Relaxed structures from a DFT study of these cases:
- an O vacancy with added NH near the interface of amorphous Al2O3 on amorphous InGaZnO4
- an O vacancy near the interface of amorphous Al2O3 on amorphous InGaZnO4

They can include metastable forms and reference structures, such as a clean host or a free molecule. Learned potentials proposed many of the starting structures, and made any amorphous part.

A periodic cell (Al52Ga20HIn20NO157Zn20, charge +4), relaxed in r2SCAN:
271
Lattice="11 0 0 0 11 0 0 0 25.6374" pbc="T T T"
O 7.577 9.484 0.243
O 0.301 9.935 0.223
Ga 8.306 3.696 0.303
In 2.591 3.956 0.515
Zn 6.924 0.259 0.61
O 5.685 7.199 0.611
Zn 3.564 0.583 0.692
Ga 5.726 5.321 1.024
O 9.034 5.281 0.993
In 9.441 9.087 0.978
In 10.988 6.151 1.121
In 3.602 7.517 1.092
O 1.432 7.738 1.143
O 5.927 3.232 1.197
O 3.882 5.371 1.403
Zn 10.951 2.947 1.639
O 0.44 1.02 1.727
O 3.141 2.22 1.715
O 9.05 2.642 1.679
O 3.325 9.928 1.706
Zn 1.463 9.662 1.811
O 0.948 4.505 2.18
O 5.857 0.295 2.34
O 9.658 7.537 2.467
O 8.851 10.538 2.477
Ga 5.769 2.125 2.587
O 6.444 5.659 2.793
Zn 8.456 5.806 2.786
Ga 10.389 0.362 3.034
O 4.323 7.788 3.101
Ga 2.859 2.094 3.504
O 0.399 9.779 3.467
Zn 8.797 2.879 3.571
In 4.196 9.969 3.585
O 1.049 6.773 3.744
Zn 4.944 4.803 3.796
O 7.095 2.015 3.945
O 4.617 2.77 3.912
Ga 10.718 8.021 3.901
In 7.385 10.865 3.935
Ga 1.341 4.931 3.963
O 9.345 4.61 4.165
Zn 2.875 7.189 4.249
In 6.049 7.416 4.257
O 1.609 3.071 4.374
O 2.941 0.542 4.504
O 10.063 1.463 4.47
O 3.209 5.261 4.543
O 5.949 9.537 4.604
O 7.962 7.113 4.942
Zn 1.492 10.244 5.035
O 2.888 8.923 5.096
O 6.2 4.485 5.368
Ga 5.837 2.675 5.479
Zn 0.217 3.033 5.696
O 10.628 8.313 5.702
In 8.291 5.204 5.809
O 8.34 10.267 5.757
O 0.89 5.012 5.921
O 5.043 6.956 6.083
In 9.712 0.644 6.438
In 2.863 4.259 6.423
O 6.914 1.601 6.503
O 4.287 2.586 6.627
In 8.704 8.293 6.587
Zn 2.991 1.091 6.736
Zn 0.341 6.69 6.66
O 0.712 10.879 6.7
In 3.877 8.423 6.869
O 9.848 2.695 7.018
O 4.349 10.535 7.112
O 1.635 2.68 7.265
Zn 5.67 5.574 7.314
O 9.482 6.401 7.335
In 6.593 10.749 7.386
O 7.438 4.663 7.62
O 1.765 7.829 7.565
O 7.117 8.784 7.826
Ga 0.84 9.432 7.84
In 7.935 2.692 8.097
O 4.036 4.719 8.114
O 8.498 0.577 8.29
Ga 4.432 2.86 8.617
O 10.166 9.145 8.63
In 0.232 3.123 8.742
Zn 8.484 5.646 8.918
O 3.401 1.265 9.003
O 4.207 8.521 8.979
Ga 3.996 10.441 8.999
O 6.168 2.472 9.118
O 2.01 9.969 9.227
O 5.991 6.242 9.266
O 9.303 3.795 9.502
Zn 2.333 7.872 9.563
O 5.822 10.541 9.595
In 6.284 8.289 9.66
O 10.915 1.385 9.945
In 9.503 10.89 9.916
Zn 1.739 0.693 10.041
Ga 10.063 7.941 10.107
Ga 4.678 5.366 10.191
O 8.421 7.093 10.213
O 4.19 3.591 10.413
O 0.631 7.096 10.366
Zn 6.088 1.27 10.54
O 1.088 3.921 10.563
O 3.253 6.531 10.681
O 8.129 1.174 11.195
O 9.883 9.399 11.304
In 9.515 3.025 11.398
Ga 2.68 3.184 11.363
O 2.289 1.436 11.725
In 1.437 5.745 11.744
Zn 7.561 6.259 11.842
Ga 4.259 7.542 11.948
O 5.847 8.586 11.9
O 3.254 9.326 11.87
O 5.51 5.944 11.96
O 5.199 1.162 12.219
O 8.405 4.545 12.339
N 8.139 0.51 12.481
Zn 4.776 10.33 12.48
H 7.306 10.911 12.456
O 2.828 4.427 12.685
O 10.447 2.126 12.994
Ga 1.177 1.25 13.146
O 8.235 7.76 13.118
Ga 9.774 8.835 13.051
O 0.482 7.987 13.342
Ga 2.156 8.971 13.331
Zn 4.532 4.914 13.383
O 3.236 7.238 13.418
O 7.792 1.481 13.46
O 0.202 5.268 13.455
Ga 5.901 1.96 13.662
Ga 6.641 8.419 13.745
O 6.147 3.737 13.831
O 1.347 10.629 13.927
Al 7.86 4.282 13.986
O 6.153 10.168 14.071
Al 0 3.674 14.24
O 1.39 2.573 14.33
O 9.575 9.91 14.514
Al 0.466 6.64 14.568
In 9.353 0.988 14.902
O 9.256 3.546 14.863
O 7.484 5.682 14.983
O 3.028 9.132 15.041
O 5.718 7.615 15.201
O 4.197 5.638 15.295
Al 3.606 7.425 15.264
O 5.371 1.479 15.377
O 1.925 6.58 15.503
O 10.142 7.127 15.593
Al 1.935 10.343 15.72
Al 6.156 10.907 15.687
O 3.139 3.37 15.94
Al 5.869 5.749 15.864
O 0.579 4.178 15.996
Al 9.871 8.907 15.981
Al 1.503 2.47 16.132
Al 2.513 4.992 16.053
O 7.818 0.244 16.222
Al 8.562 6.495 16.195
O 2.299 0.926 16.301
O 8.217 8.311 16.338
O 10.601 1.823 16.354
O 0.437 9.614 16.417
Al 4.654 2.741 16.495
Al 9.785 3.465 16.72
O 5.815 4.107 16.743
O 5.487 9.729 16.797
Al 6.565 8.286 16.947
O 8.894 5.028 17.163
O 3.901 7.586 17.235
O 8.091 2.671 17.276
O 6.762 6.453 17.311
Al 7.313 4.173 17.665
O 2.706 10.071 17.662
Al 7.906 1.028 17.828
O 2.48 5.185 17.812
Al 4.17 9.223 17.863
O 4.323 1.877 17.964
O 1.545 2.536 18.057
Al 0.964 9.523 18.147
Al 2.647 0.975 18.176
Al 2.74 6.815 18.37
O 10.315 3.428 18.507
O 1.373 7.868 18.549
O 6.48 0.455 18.666
Al 1.177 4.261 18.68
O 6.777 8.493 18.718
O 10.225 9.045 18.664
O 0.914 0.18 18.85
O 9.371 0.737 18.752
Al 10.918 1.741 18.76
O 0.113 5.672 18.894
Al 7.223 6.774 19.151
O 7.478 4.686 19.331
Al 9.461 4.984 19.25
O 8.957 6.773 19.274
Al 10.709 7.373 19.297
Al 5.117 1.442 19.52
O 4.558 9.273 19.631
Al 9.491 10.249 19.717
Al 6.386 9.921 19.837
O 3.348 0.798 19.903
O 3.483 6.69 19.959
O 5.964 6.347 20.32
O 1.918 4.208 20.353
O 0.485 1.892 20.492
O 5.996 2.755 20.457
O 7.998 10.164 20.548
Al 1.005 0.164 20.76
Al 6.158 4.582 20.797
Al 4.87 7.715 20.766
O 2.044 9.693 20.828
O 5.576 0.296 20.913
O 9.784 4.67 20.968
O 0.103 7.416 21.023
Al 3.75 10.365 20.989
Al 2.976 5.442 21.091
O 10.455 10.38 21.13
Al 1.342 2.98 21.514
O 6.235 8.731 21.46
O 4.408 4.546 21.651
Al 6.614 1.629 21.83
Al 0.083 5.74 21.849
Al 1.658 8.138 21.782
O 3.639 8.281 21.997
O 8.274 2.321 22.239
O 1.862 6.272 22.172
Al 7.605 9.593 22.174
O 7.199 4.841 22.295
Al 8.867 4.159 22.403
O 2.729 2.441 22.522
O 1.042 0.44 22.562
O 0.494 3.984 22.65
O 3.873 10.904 22.78
Al 4.168 3.36 22.944
Al 10.629 10.23 22.906
O 7.017 0.097 23.034
O 9.082 9.062 23.022
O 5.625 2.373 23.143
O 9.817 5.896 23.129
Al 2.503 0.849 23.331
O 0.791 8.839 23.277
O 5.048 6.461 23.551
Al 4.176 7.937 23.63
Al 6.593 5.763 23.69
Al 5.363 10.85 23.744
Al 9.308 7.435 23.766
Al 8.722 1.701 23.854
O 10.024 0.533 24.2
O 9.332 3.511 24.192
O 7.606 7.153 24.205
O 5.399 9.141 24.235
Al 0.108 3.975 24.336
O 4.087 3.489 24.716
O 2.879 8.087 24.789
O 2.171 0.58 24.997
Al 5.741 2.665 25.027
Al 1.09 8.404 25.005
O 6.69 4.596 25.075
O 5.208 0.826 25.243
O 7.529 1.951 25.179
O 1.056 5.175 25.201
O 10.316 7.661 25.22
Al 6.58 8.23 25.184
O 0.591 2.624 25.369
Al 0.46 0.786 25.497

A periodic cell (Al52Ga20HIn20NO157Zn20, charge +4), relaxed in r2SCAN:
271
Lattice="11 0 0 0 11 0 0 0 25.6374" pbc="T T T"
O 7.561 9.444 0.235
O 0.29 9.896 0.236
Ga 8.32 3.642 0.252
In 2.597 3.925 0.515
Zn 6.913 0.223 0.587
O 5.677 7.149 0.614
Zn 3.539 0.527 0.67
O 9.074 5.226 0.915
Ga 5.743 5.275 1.025
In 9.427 9.043 0.968
In 0.012 6.107 1.109
In 3.594 7.484 1.086
O 1.422 7.697 1.136
O 5.899 3.183 1.196
O 3.91 5.297 1.504
O 9.048 2.579 1.621
Zn 10.948 2.893 1.625
O 3.344 9.815 1.61
O 0.44 0.967 1.741
O 3.088 2.184 1.659
Zn 1.471 9.622 1.822
O 0.945 4.444 2.178
O 5.852 0.237 2.319
O 9.613 7.482 2.46
O 8.853 10.488 2.464
Ga 5.746 2.065 2.58
Zn 8.462 5.755 2.67
O 6.463 5.609 2.808
Ga 10.401 0.278 3.046
O 4.303 7.714 3.093
Ga 2.748 2.036 3.44
Zn 8.804 2.738 3.509
O 0.393 9.695 3.48
In 4.215 9.903 3.507
Zn 4.776 4.739 3.637
O 1.024 6.715 3.691
O 7.061 1.974 3.938
O 4.524 2.679 3.863
Ga 10.697 7.949 3.888
In 7.392 10.83 3.925
Ga 1.291 4.876 3.974
O 9.307 4.521 4.054
O 2.883 0.405 4.219
In 6.025 7.354 4.248
Zn 2.843 7.134 4.252
O 1.542 3.008 4.41
O 10.029 1.374 4.472
O 3.134 5.207 4.567
O 5.961 9.471 4.565
O 7.905 6.968 5.04
Zn 1.55 10.217 5.012
O 2.893 8.858 5.08
O 5.957 4.39 5.319
Ga 5.598 2.576 5.474
In 7.987 4.934 5.513
O 10.547 8.174 5.693
O 8.359 10.219 5.731
Zn 0.185 3.056 5.789
O 0.82 5.026 5.923
O 4.998 6.919 6.058
In 9.751 0.597 6.468
O 6.721 1.571 6.497
In 2.795 4.256 6.483
In 8.66 8.218 6.566
O 4.114 2.528 6.672
Zn 0.347 6.685 6.728
O 0.839 10.902 6.697
In 3.871 8.407 6.862
O 9.759 2.686 7.009
Zn 2.717 1.147 7.069
O 4.298 10.496 7.125
Zn 5.631 5.559 7.276
In 6.566 10.673 7.322
O 1.506 2.782 7.392
O 7.466 4.674 7.454
O 1.729 7.882 7.607
O 7.081 8.704 7.775
O 9.68 6.643 7.909
Ga 0.884 9.527 7.945
In 7.848 2.637 8.022
O 4.043 4.713 8.127
O 8.439 0.524 8.174
Ga 4.447 2.858 8.684
O 10.198 9.275 8.701
In 0.028 3.145 8.892
O 3.434 1.244 9.03
Zn 8.151 5.566 9.033
O 4.253 8.426 8.973
Ga 4.021 10.371 9.01
O 6.183 2.511 9.231
O 6.066 6.151 9.238
O 2.098 9.95 9.315
O 0.037 1.16 9.496
Ga 9.999 7.564 9.506
O 5.827 10.459 9.548
O 9.033 3.744 9.574
Zn 2.347 7.87 9.572
In 6.34 8.254 9.671
In 9.438 10.943 9.907
Zn 1.781 0.722 10.07
Ga 4.661 5.402 10.187
O 8.325 7.2 10.261
O 4.184 3.636 10.445
O 1.151 4.094 10.417
O 0.538 7.328 10.466
Zn 6.166 1.084 10.559
O 3.215 6.56 10.71
O 8.06 0.957 11.042
H 10.976 9.19 11.203
Ga 2.62 3.31 11.312
In 8.351 2.931 11.42
O 10.223 9.714 11.541
O 2.337 1.547 11.703
In 1.335 5.827 11.711
O 5.463 5.977 11.917
O 5.94 8.568 11.938
O 3.386 9.363 11.913
O 10.329 2.213 12.049
Zn 7.537 6.4 11.958
Ga 4.305 7.573 11.96
O 5.208 1.224 12.236
O 8.209 4.664 12.435
Zn 4.965 10.36 12.501
O 2.67 4.479 12.71
N 10.526 1.402 12.952
Ga 1.462 1.159 13.206
O 8.323 7.831 13.183
Ga 9.858 8.887 13.186
Zn 4.391 4.985 13.37
O 0.595 8.123 13.414
Ga 2.341 8.983 13.404
O 0.21 5.5 13.515
O 3.325 7.253 13.47
Ga 5.898 2.053 13.682
O 7.771 2.217 13.669
Ga 6.718 8.476 13.806
O 5.889 3.878 13.938
O 1.598 10.612 14.018
Al 7.761 4.092 14.069
O 6.237 10.21 14.1
O 0.99 2.562 14.267
Al 0.038 4.04 14.427
O 9.577 9.964 14.627
Al 0.551 6.835 14.651
In 9.218 1.081 14.862
O 9.384 3.71 14.923
O 7.505 5.596 15.029
O 3.179 9.134 15.132
O 5.759 7.592 15.213
Al 3.687 7.431 15.337
O 5.317 1.466 15.37
O 4.179 5.653 15.37
O 1.977 6.652 15.597
O 10.174 7.188 15.655
Al 6.141 10.929 15.708
O 3.073 3.347 15.828
Al 5.877 5.676 15.829
Al 2.042 10.321 15.794
Al 1.409 2.485 16.144
O 0.711 4.274 16.065
Al 2.541 5.013 16.094
Al 9.862 8.96 16.121
O 7.792 0.298 16.242
Al 8.589 6.485 16.171
O 2.247 0.964 16.291
O 10.544 1.868 16.435
Al 4.599 2.739 16.447
O 8.193 8.285 16.357
O 0.515 9.585 16.409
Al 9.688 3.455 16.787
O 5.764 4.08 16.768
O 5.508 9.724 16.807
Al 6.532 8.231 16.95
O 8.899 5.063 17.224
O 8.032 2.73 17.301
O 6.726 6.39 17.341
O 3.95 7.602 17.299
Al 7.253 4.26 17.688
O 2.739 10.114 17.66
Al 7.872 1.073 17.842
O 4.288 1.901 17.945
O 2.531 5.178 17.856
Al 4.197 9.246 17.882
O 1.531 2.559 18.059
Al 0.988 9.531 18.137
Al 2.633 1.018 18.171
Al 2.757 6.825 18.39
O 10.297 3.447 18.53
O 1.39 7.891 18.579
O 10.195 9.05 18.561
O 6.451 0.47 18.667
Al 10.894 1.747 18.724
Al 1.174 4.28 18.679
O 6.743 8.476 18.725
O 0.9 0.182 18.83
O 9.339 0.75 18.753
O 0.111 5.694 18.872
Al 9.454 5.008 19.245
Al 7.211 6.771 19.177
O 8.95 6.8 19.312
Al 10.706 7.383 19.288
O 7.463 4.71 19.366
Al 5.096 1.467 19.504
O 4.545 9.294 19.65
Al 9.474 10.241 19.677
Al 6.37 9.924 19.836
O 3.333 0.828 19.898
O 3.473 6.696 19.986
O 5.976 2.767 20.449
O 1.897 4.21 20.359
O 5.954 6.357 20.358
O 0.467 1.883 20.471
O 7.991 10.147 20.529
Al 0.987 0.16 20.739
Al 6.145 4.589 20.809
Al 4.854 7.722 20.779
O 2.05 9.704 20.825
O 5.562 0.312 20.91
O 9.784 4.673 20.958
O 0.109 7.421 21.012
Al 3.743 10.401 20.977
Al 2.962 5.438 21.102
O 10.453 10.334 21.088
Al 1.322 2.966 21.501
O 6.213 8.746 21.471
O 4.392 4.54 21.66
Al 6.593 1.631 21.814
Al 0.075 5.735 21.846
Al 1.665 8.133 21.777
O 3.619 8.255 22.013
O 8.262 2.295 22.21
O 1.843 6.26 22.184
Al 7.604 9.583 22.161
O 7.197 4.815 22.303
Al 8.87 4.134 22.386
O 1.011 0.436 22.54
O 2.709 2.428 22.522
O 0.473 3.959 22.642
O 3.858 10.896 22.771
Al 4.151 3.345 22.941
Al 10.619 10.202 22.878
O 7.016 0.082 23.032
O 9.075 9.033 23.002
O 5.609 2.358 23.136
O 9.81 5.878 23.125
Al 2.474 0.828 23.318
O 0.792 8.834 23.272
O 5.051 6.436 23.575
Al 4.16 7.9 23.634
Al 6.595 5.732 23.696
Al 5.351 10.821 23.731
Al 8.693 1.644 23.82
Al 9.297 7.411 23.76
O 9.999 0.481 24.183
O 9.323 3.466 24.162
O 7.6 7.127 24.21
O 5.373 9.116 24.244
Al 0.102 3.924 24.328
O 4.087 3.487 24.713
O 2.857 8.019 24.782
O 2.143 0.53 24.977
Al 5.725 2.629 25.021
Al 1.079 8.379 24.998
O 6.694 4.563 25.083
O 5.189 0.798 25.23
O 7.51 1.916 25.153
O 1.071 5.114 25.194
O 10.314 7.629 25.209
Al 6.558 8.194 25.179
O 0.555 2.565 25.358
Al 0.437 0.737 25.493

A periodic cell (Al52Ga20HIn20NO157Zn20, charge +2), relaxed in r2SCAN:
271
Lattice="11 0 0 0 11 0 0 0 25.6374" pbc="T T T"
O 7.581 9.491 0.242
O 0.303 9.951 0.246
Ga 8.298 3.74 0.31
In 2.584 3.969 0.493
O 5.689 7.196 0.604
Zn 6.952 0.272 0.653
Zn 3.562 0.569 0.678
Ga 5.707 5.322 1.048
O 9.005 5.326 1.028
In 9.437 9.113 1.024
In 3.595 7.533 1.074
O 1.422 7.747 1.142
O 5.9 3.248 1.19
In 10.978 6.169 1.169
O 3.858 5.391 1.369
Zn 10.954 2.943 1.649
O 3.351 9.847 1.594
O 0.435 1.022 1.747
O 3.136 2.24 1.653
O 9.054 2.677 1.657
Zn 1.477 9.669 1.841
O 0.936 4.495 2.202
O 5.837 0.298 2.344
O 8.815 10.62 2.442
O 9.642 7.557 2.507
Ga 5.759 2.131 2.579
O 6.409 5.631 2.825
Zn 8.435 5.828 2.845
Ga 10.378 0.353 3.063
O 4.325 7.756 3.089
Ga 2.826 2.075 3.437
O 0.383 9.763 3.48
In 4.253 9.939 3.485
Zn 8.8 2.887 3.553
O 1.043 6.755 3.714
O 7.1 2.052 3.887
O 4.581 2.732 3.904
Zn 4.929 4.779 3.862
Ga 10.717 8.012 3.949
Ga 1.335 4.911 3.986
In 7.394 10.925 4.032
O 2.906 0.423 4.175
O 9.297 4.606 4.206
Zn 2.868 7.166 4.247
In 6.034 7.414 4.282
O 1.638 3.043 4.401
O 10.091 1.497 4.476
O 3.187 5.24 4.589
O 5.971 9.523 4.575
O 7.928 7.043 4.971
Zn 1.58 10.252 4.996
O 2.93 8.893 5.081
O 6.11 4.383 5.434
Ga 5.709 2.569 5.507
O 8.65 10.144 5.51
Zn 0.151 2.995 5.683
O 10.623 8.196 5.75
O 0.835 4.95 5.904
In 8.22 5.141 5.861
O 5.04 6.906 6.094
O 6.841 1.385 6.324
In 2.79 4.118 6.431
In 9.759 0.573 6.454
In 8.658 8.3 6.594
O 4.166 2.415 6.659
Zn 0.252 6.581 6.701
O 0.823 10.823 6.695
In 3.86 8.374 6.871
O 9.767 2.639 7.013
Zn 2.714 1.016 7.101
O 1.501 2.619 7.267
Zn 5.578 5.459 7.306
O 4.176 10.477 7.252
O 9.372 6.339 7.385
O 1.731 7.734 7.528
O 7.351 4.507 7.646
In 6.35 10.845 7.628
O 7.018 8.846 7.772
Ga 0.803 9.34 7.816
In 7.885 2.547 8.072
O 3.979 4.565 8.139
O 8.422 0.444 8.163
O 10.08 9.057 8.498
Ga 4.368 2.708 8.674
In 0.114 2.986 8.834
O 6.061 1.978 8.926
Zn 8.395 5.488 8.96
O 4.16 8.354 8.981
O 3.275 1.149 9.128
O 5.91 6.122 9.229
Ga 3.857 10.26 9.156
O 1.93 9.773 9.296
O 10.947 1.04 9.533
Zn 2.244 7.682 9.489
O 9.154 3.649 9.555
In 6.262 8.166 9.604
O 5.677 10.362 9.743
Ga 9.956 7.832 9.938
In 9.356 10.828 9.898
Zn 1.634 0.479 10.191
Ga 4.584 5.272 10.191
O 0.477 6.903 10.21
O 8.287 7.043 10.154
O 1.348 3.854 10.272
O 4.269 3.448 10.458
Zn 6.188 1.08 10.652
O 3.155 6.458 10.697
O 8.091 0.989 11.059
O 9.865 9.251 11.189
Ga 2.679 2.983 11.348
In 8.817 2.858 11.502
In 1.337 5.552 11.56
O 2.054 1.328 11.823
O 3.364 9.309 11.849
O 5.384 5.896 11.899
Zn 7.394 6.261 11.853
Ga 4.249 7.511 11.919
O 5.901 8.485 11.929
O 5.142 1.208 12.261
O 8.187 4.602 12.381
O 10.555 2.588 12.498
Zn 4.924 10.319 12.468
O 2.693 4.292 12.634
Ga 9.851 8.541 12.867
H 9.15 0.275 13.004
O 8.255 7.644 13.129
Ga 0.763 1.097 13.178
O 0.601 7.96 13.254
Ga 2.28 8.99 13.343
Zn 4.297 4.967 13.408
O 0.24 5.335 13.392
O 3.328 7.237 13.466
N 9.883 0.196 13.717
Ga 5.843 2.081 13.676
O 7.707 2.252 13.721
Ga 6.683 8.415 13.731
Al 10.926 3.676 13.874
O 5.827 3.899 13.947
O 1.536 10.601 13.943
Al 7.702 4.1 14.009
O 6.26 10.175 14.056
O 9.664 9.82 14.23
O 1.032 2.429 14.413
Al 0.559 6.658 14.516
O 9.437 3.694 14.906
O 7.491 5.573 15.003
O 3.111 9.13 15.099
In 9.06 1.515 15.217
O 5.774 7.599 15.198
Al 3.643 7.433 15.318
O 5.367 1.472 15.397
O 4.17 5.672 15.399
O 1.94 6.622 15.549
O 10.163 7.172 15.458
Al 1.993 10.373 15.704
Al 6.166 10.911 15.66
Al 5.876 5.695 15.838
O 3.124 3.376 15.87
Al 9.898 8.945 15.87
Al 1.479 2.506 16.142
Al 2.506 5.012 16.128
Al 8.585 6.498 16.088
O 0.729 4.28 16.174
O 8.25 8.336 16.245
O 7.823 0.182 16.283
O 2.277 0.96 16.332
O 0.424 9.664 16.375
Al 4.643 2.757 16.477
O 10.619 1.941 16.631
Al 10.062 3.721 16.728
O 5.817 4.109 16.793
O 5.506 9.735 16.775
Al 6.587 8.285 16.902
O 8.056 2.646 17.19
O 8.952 5.099 17.159
O 6.802 6.466 17.286
O 3.937 7.617 17.282
Al 7.373 4.185 17.626
O 2.714 10.097 17.663
Al 7.868 1.039 17.872
O 2.567 5.216 17.889
Al 4.19 9.263 17.854
O 4.318 1.913 17.97
O 1.598 2.589 18.108
Al 0.957 9.562 18.116
Al 2.64 1.02 18.182
Al 2.766 6.864 18.404
Al 10.895 1.79 18.641
O 10.328 3.525 18.563
O 1.389 7.917 18.55
O 6.444 0.459 18.684
Al 1.214 4.305 18.699
O 6.808 8.521 18.685
O 10.236 9.081 18.681
O 0.898 0.212 18.828
O 9.333 0.782 18.791
O 0.145 5.732 18.916
Al 7.243 6.798 19.113
O 7.52 4.684 19.31
Al 9.488 5.032 19.289
O 8.97 6.809 19.326
Al 10.727 7.421 19.316
Al 5.101 1.46 19.526
O 4.573 9.292 19.631
Al 9.491 10.287 19.72
Al 6.388 9.929 19.833
O 3.35 0.81 19.91
O 3.48 6.736 20.009
O 5.976 6.36 20.279
O 1.905 4.257 20.395
O 0.469 1.926 20.455
O 6.007 2.768 20.457
O 7.995 10.183 20.549
Al 0.987 0.21 20.734
Al 6.179 4.599 20.769
Al 4.885 7.729 20.768
O 2.032 9.734 20.84
O 5.575 0.311 20.931
O 9.799 4.71 21.004
O 0.126 7.444 21.044
Al 3.745 10.374 21.001
Al 2.981 5.471 21.123
O 10.449 10.408 21.136
Al 1.317 2.993 21.507
O 6.253 8.73 21.457
O 4.422 4.562 21.641
Al 6.618 1.637 21.829
Al 1.663 8.179 21.797
Al 0.102 5.768 21.879
O 3.655 8.349 21.994
O 1.88 6.312 22.216
Al 7.612 9.607 22.173
O 8.275 2.339 22.252
O 7.202 4.864 22.288
Al 8.868 4.179 22.415
O 1.027 0.492 22.549
O 2.728 2.462 22.505
O 0.502 3.999 22.673
O 3.87 10.932 22.794
Al 4.175 3.366 22.924
Al 10.631 10.264 22.907
O 7.023 0.106 23.04
O 9.085 9.081 23.025
O 5.628 2.378 23.141
O 9.834 5.927 23.159
Al 2.492 0.876 23.324
O 0.791 8.881 23.293
O 5.047 6.491 23.509
Al 4.171 7.963 23.625
Al 6.585 5.781 23.685
Al 9.306 7.462 23.786
Al 5.366 10.87 23.751
Al 8.715 1.718 23.87
O 10.02 0.55 24.21
O 9.322 3.538 24.202
O 7.599 7.171 24.197
O 5.394 9.158 24.245
Al 0.098 3.991 24.351
O 4.087 3.508 24.693
O 2.86 8.077 24.768
O 2.159 0.595 24.987
Al 5.734 2.673 25.028
Al 1.076 8.422 25.021
O 6.684 4.617 25.073
O 7.522 1.969 25.188
O 1.03 5.19 25.229
O 10.3 7.688 25.244
Al 6.58 8.243 25.19
O 5.214 0.839 25.25
O 0.581 2.632 25.373
Al 0.457 0.794 25.515
